Relaxed structures from a DFT study of interstitial O in amorphous In-Ga-Zn oxide (In:Ga:Zn = 1:1:2)

They can include metastable forms and reference structures, such as a clean host or a free molecule. Learned potentials proposed many of the starting structures, and made any amorphous part.

A periodic cell (Ga18In18O91Zn36, charge -2), relaxed in HSE06:
163
Lattice="12.801 0 0 0 12.801 0 0 0 12.801" pbc="T T T"
O 10.573 6.33 0.045
O 1.911 3.674 0.086
In 4.153 8.581 0.097
O 2.277 12.553 0.085
Zn 1.411 7.418 0.246
O 8.925 2.082 0.504
Zn 3.471 4.752 0.544
O 8.73 11.606 0.467
O 10.271 8.957 0.633
O 5.538 10.248 0.589
O 2.264 9.251 0.805
Zn 0.563 2.568 0.936
O 6.246 2.663 0.893
O 7.802 5.086 1.045
Zn 11.775 5.302 1.134
O 11.081 0.29 1.268
Zn 5.184 1.112 1.312
O 0.155 11.037 1.438
Ga 7.806 3.282 1.466
O 11.803 3.512 1.51
O 0.396 6.525 1.572
Zn 9.56 7.362 1.598
O 7.638 7.801 1.718
Zn 11.362 9.97 1.747
Ga 2.474 0.439 1.797
In 10.45 2.093 2.002
O 4.873 7.856 1.974
O 4.643 4.76 2.147
O 0.822 1.076 2.172
Zn 6.352 9.569 2.206
In 6.281 6.157 2.258
Zn 8.896 11.665 2.345
O 3.61 1.832 2.358
O 2.972 11.626 2.576
Ga 12.347 12.543 2.582
In 1.577 10.057 2.741
O 8.991 3.262 2.892
O 10.646 6.355 2.901
O 5.625 12.743 2.87
Ga 12.394 7.06 3.124
O 12.456 8.916 3.113
Ga 4.396 3.264 3.224
O 7.807 10.324 3.23
O 10.708 11.328 3.232
O 8.407 0.424 3.507
Ga 4.227 8.334 3.656
O 11.401 1.168 3.761
O 5.113 9.944 3.846
Ga 4.382 11.643 3.751
O 7.53 5.5 3.933
Ga 6.691 0.878 4.046
O 6.046 2.656 4.018
In 9.65 4.827 4.085
O 2.473 8.642 4.058
O 0.513 11.598 4.057
O 5.033 6.905 4.435
O 11.605 3.96 4.639
O 0.357 6.439 4.642
O 3.458 3.96 4.71
In 11.843 10.185 4.749
In 10.008 0.042 4.798
Ga 8.206 9.759 4.831
Ga 12.302 2.296 4.911
O 9.967 9.143 4.919
O 1.257 1.788 5.107
Zn 6.961 3.904 5.201
O 3.481 12.232 5.237
Zn 6.742 6.659 5.27
Zn 1.589 12.602 5.394
Zn 4.215 5.533 5.583
O 6.215 0.259 5.748
O 10.116 6.147 5.833
In 1.519 7.712 5.768
O 7.714 8.192 5.823
Ga 2.404 2.994 5.885
O 8.771 3.671 5.857
In 12.25 5.263 6.136
Ga 9.599 7.824 6.11
O 11.002 11.547 6.125
O 0.205 9.229 6.159
O 8.948 0.633 6.43
O 11.559 1.755 6.527
O 6.036 5.239 6.483
O 7.976 10.672 6.507
Zn 4.391 0.382 6.595
O 3.066 6.636 6.699
O 1.182 3.99 6.908
Ga 7.48 12.504 6.92
O 3.64 2.211 6.981
Zn 9.705 2.329 7.002
Zn 9.349 4.93 7.228
O 1.005 12.238 7.333
O 0.34 6.668 7.437
Zn 6.879 9.257 7.431
Zn 9.894 10.509 7.372
Zn 0.931 10.356 7.534
Zn 11.864 12.792 7.492
O 11.161 4.362 7.732
O 10.07 8.535 7.734
Zn 12.62 2.852 7.965
Zn 3.71 7.847 8.076
Zn 1.83 5.469 8.194
O 2.521 9.439 8.183
Zn 6.538 5.873 8.268
Zn 11.954 7.886 8.306
O 5.161 9.28 8.309
O 4.436 12.685 8.434
O 8.312 5.29 8.742
O 7.342 7.907 8.735
O 7.473 12.418 8.714
O 10.545 11.593 8.829
O 9.449 2.119 8.943
O 12.412 1.124 9.047
In 3.883 2.375 8.992
O 12.671 9.528 9.07
In 3.854 10.826 9.22
Zn 1.235 0.02 9.331
Zn 9.191 0.178 9.389
O 2.482 6.867 9.478
O 2.849 4.21 9.607
Zn 11.383 5.073 9.602
O 5.179 6.308 9.612
In 9.158 7.605 9.631
Zn 8.401 3.546 9.732
Zn 6.012 0.3 9.826
O 12.78 3.753 9.791
O 5.696 2.262 9.902
O 11.118 6.923 9.864
Ga 11.431 10.506 10.049
O 2.458 1.366 10.127
In 1.721 8.761 10.078
In 5.812 8.382 10.182
O 1.984 11.212 10.313
In 11.182 2.235 10.43
Ga 3.563 5.722 10.602
O 10.152 9.303 10.689
O 10.149 4.037 10.803
O 3.801 9.066 10.803
O 4.932 11.663 10.833
In 1.484 3.02 11.004
O 10.012 0.542 11.172
O 7.311 3.947 11.289
Zn 6.269 5.636 11.331
O 8.177 6.823 11.307
O 7.299 9.682 11.351
Zn 3.483 0.16 11.464
O 12.203 11.307 11.475
O 7.09 0.033 11.634
O 4.668 4.482 11.738
O 0.435 8.503 11.712
Ga 5.689 2.846 11.781
Zn 11.321 7.901 11.813
O 12.654 1.844 11.915
Ga 6.305 11.174 12.001
In 9.032 5.111 12.142
O 5.701 7.396 12.069
Zn 9.211 10.105 12.19
Zn 11.738 0.147 12.296
O 4.582 1.442 12.318
O 2.993 6.496 12.309
Ga 8.663 0.477 12.445
In 1.246 10.803 12.383
Zn 7.408 8.098 12.642

A periodic cell (Ga18In18O90Zn36), relaxed in r2SCAN:
162
Lattice="12.801 0 0 0 12.801 0 0 0 12.801" pbc="T T T"
O 1.972 3.587 0.133
O 10.549 6.351 0.072
In 4.114 8.592 0.103
O 2.412 12.527 0.104
Zn 1.376 7.421 0.25
O 8.67 11.59 0.445
O 8.804 2.072 0.505
Zn 3.442 4.795 0.547
O 6.107 2.462 0.63
O 10.275 8.984 0.619
O 5.464 10.273 0.66
O 2.233 9.239 0.828
O 7.547 4.979 0.911
Zn 0.527 2.552 0.951
Zn 11.745 5.286 1.146
O 11.033 0.288 1.265
Ga 7.644 3.22 1.439
O 0.164 11.064 1.434
Zn 5.376 1.002 1.546
O 11.742 3.484 1.483
O 0.402 6.478 1.56
Zn 9.582 7.424 1.623
O 7.649 7.781 1.709
Zn 11.382 9.97 1.732
Ga 2.488 0.39 1.825
In 10.356 2.082 2.012
O 4.855 7.859 1.976
O 4.655 4.698 2.094
O 0.842 1.055 2.162
O 3.708 1.767 2.228
Zn 6.349 9.559 2.224
In 6.242 6.17 2.265
Zn 8.949 11.653 2.318
O 3.014 11.596 2.617
Ga 12.329 12.551 2.582
O 8.885 3.298 2.833
In 1.579 10.048 2.766
O 10.656 6.359 2.881
O 5.703 12.63 2.987
Ga 12.419 7.044 3.117
O 12.47 8.905 3.091
Ga 4.372 3.241 3.19
O 7.816 10.343 3.2
O 10.729 11.323 3.222
O 8.458 0.449 3.484
O 11.404 1.169 3.736
Ga 4.226 8.294 3.682
Ga 4.391 11.558 3.833
O 6.104 2.633 3.851
O 7.533 5.508 3.908
O 5.16 9.88 3.925
In 9.65 4.831 4.044
Ga 6.768 0.857 4.115
O 2.484 8.643 4.102
O 0.517 11.589 4.068
O 5.041 6.821 4.386
O 11.602 3.952 4.603
O 0.388 6.427 4.634
O 3.478 3.911 4.686
In 11.838 10.156 4.747
In 10.036 0.031 4.816
Ga 8.181 9.769 4.812
Ga 12.32 2.294 4.879
O 9.945 9.145 4.885
O 1.278 1.766 5.074
Zn 6.971 3.903 5.116
Zn 6.747 6.655 5.266
O 3.484 12.198 5.289
Zn 1.581 12.581 5.408
Zn 4.234 5.483 5.591
O 6.227 0.323 5.808
O 8.769 3.661 5.812
O 10.131 6.149 5.789
In 1.531 7.701 5.803
O 7.697 8.198 5.814
Ga 2.401 2.977 5.877
In 12.247 5.261 6.114
Ga 9.594 7.823 6.08
O 11.01 11.523 6.139
O 0.149 9.183 6.197
O 8.961 0.633 6.452
O 11.569 1.742 6.495
O 6.065 5.213 6.471
O 7.964 10.687 6.508
Zn 4.391 0.39 6.607
O 3.091 6.585 6.705
O 1.184 3.967 6.905
O 3.669 2.224 6.97
Zn 9.729 2.35 6.965
Ga 7.494 12.509 6.961
Zn 9.346 4.942 7.162
O 1.002 12.244 7.344
Zn 6.865 9.266 7.403
Zn 9.882 10.49 7.375
O 0.347 6.645 7.451
Zn 0.897 10.362 7.518
Zn 11.845 12.781 7.479
O 11.147 4.355 7.719
O 10.064 8.524 7.717
Zn 12.597 2.844 7.944
Zn 3.725 7.811 8.071
Zn 1.827 5.431 8.186
Zn 6.548 5.951 8.229
O 2.48 9.398 8.158
Zn 11.958 7.91 8.254
O 5.135 9.307 8.269
O 4.411 12.732 8.466
O 8.374 5.427 8.693
O 7.312 7.943 8.735
O 10.526 11.599 8.82
O 7.469 12.457 8.766
O 9.475 2.15 8.914
O 12.364 1.128 9.036
In 3.788 2.315 8.991
O 12.667 9.542 9.076
In 3.813 10.806 9.142
Zn 1.134 0.022 9.347
Zn 9.224 0.21 9.359
O 2.47 6.83 9.462
Zn 8.551 3.673 9.627
O 2.853 4.184 9.633
Zn 11.432 5.116 9.573
O 5.171 6.347 9.584
In 9.156 7.559 9.586
O 12.777 3.757 9.768
Zn 5.996 0.218 9.867
O 11.153 6.951 9.866
Ga 11.404 10.505 10.045
In 1.683 8.698 10.06
O 2.409 1.34 10.207
In 5.79 8.459 10.174
O 5.384 2.046 10.256
O 2.005 11.306 10.321
In 11.167 2.257 10.442
Ga 3.568 5.732 10.588
O 10.125 9.301 10.678
O 10.17 4.093 10.806
O 3.741 9.086 10.785
O 4.88 11.644 10.853
In 1.45 3.051 11.031
O 7.34 4.032 11.099
O 9.935 0.559 11.179
Zn 6.315 5.776 11.282
O 8.162 6.84 11.315
Zn 3.297 12.72 11.273
O 7.259 9.734 11.365
O 12.207 11.352 11.439
Ga 5.841 3.08 11.683
O 0.413 8.546 11.731
O 6.88 0.111 11.823
O 4.712 4.564 11.754
Zn 11.296 7.906 11.796
O 12.633 1.836 11.927
O 5.69 7.472 12.064
Ga 6.248 11.169 12.079
In 9.024 5.123 12.182
Zn 9.198 10.112 12.166
Zn 11.673 0.147 12.297
O 2.963 6.492 12.3
Ga 8.574 0.465 12.438
In 1.212 10.772 12.39
Zn 7.413 8.144 12.649
